LaGaAl (C2/m)

The starting structure is a guess, made by putting other elements into another crystal's structure, and relaxing or resizing it with learned potentials.

We optimised the atoms and lattice with plane-wave r2SCAN, keeping the symmetry. For comparison we relaxed it with PBEsol.

Computing times, on virtual CPUs of a shared AMD EPYC server
Method | k-points | One run
r2SCAN | 10×10×7 | 1.7 min on 1 CPU
PBEsol | 10×10×7 | 70 s on 1 CPU
r2SCAN+D4+SOC | 10×10×7 | 2.1 min on 2 CPUs
HSE06 | 8×8×6 | 50 s on 6 CPUs
One run is the wall time to compute the 6-atom cell from scratch, at fixed geometry with those k-points, plus any analysis of its bands, orbitals and charges, which differs between methods.

The plasma energy is the unscreened one, from the bands' slopes on the Fermi surface, which was sampled on a fine grid of its own, and not on the k-mesh. It is not the plasmon's energy, which is shifted by transitions between bands. Among metals that have been measured, Drude fits to optical data mostly come within 10% of such values for simple and noble metals. They are up to about 40% lower for transition metals and their compounds, and lower still for strongly correlated ones. The mean over directions is a root mean square. The resistivity is only the part that phonons cause in a perfect, ordered crystal, by the Boltzmann equation with harmonic phonons and no thermal expansion. In tests, half of 74 compounds measured 1.1 to 2 times r2SCAN's value, or 1.2 to 2.1 times PBEsol's, in part from their defects. A quarter measured more, carbides often several times as much, and a few about a third less than was computed. The mean over directions is the inverse of the mean conductivity, and is near a polycrystal's value.

Method | Formation energy (eV/atom) | Volume per atom (Å³) | Resistivity from phonons at 300 K (mean over directions), in μΩ cm | Drude plasma energy (mean over directions), in eV
r2SCAN | −0.633 | 23.36 | 65.6 | 2.75
PBEsol | −0.578 | 22.55 | 65.5 | 2.72

It has no band gap in r2SCAN. It has none in HSE06 either.

At 0 K, r2SCAN finds no imaginary vibration in a supercell of 108 atoms.

The crystal is monoclinic, C2/m (No. 12), with a = 10.925 Å, b = 4.378 Å, c = 7.332 Å, β = 126.9°. Its sites are Al 4i (0.6513, 0, 0.086); Ga 4i (0.3085, 0, 0.244); La 4i (0.0568, 0, 0.327).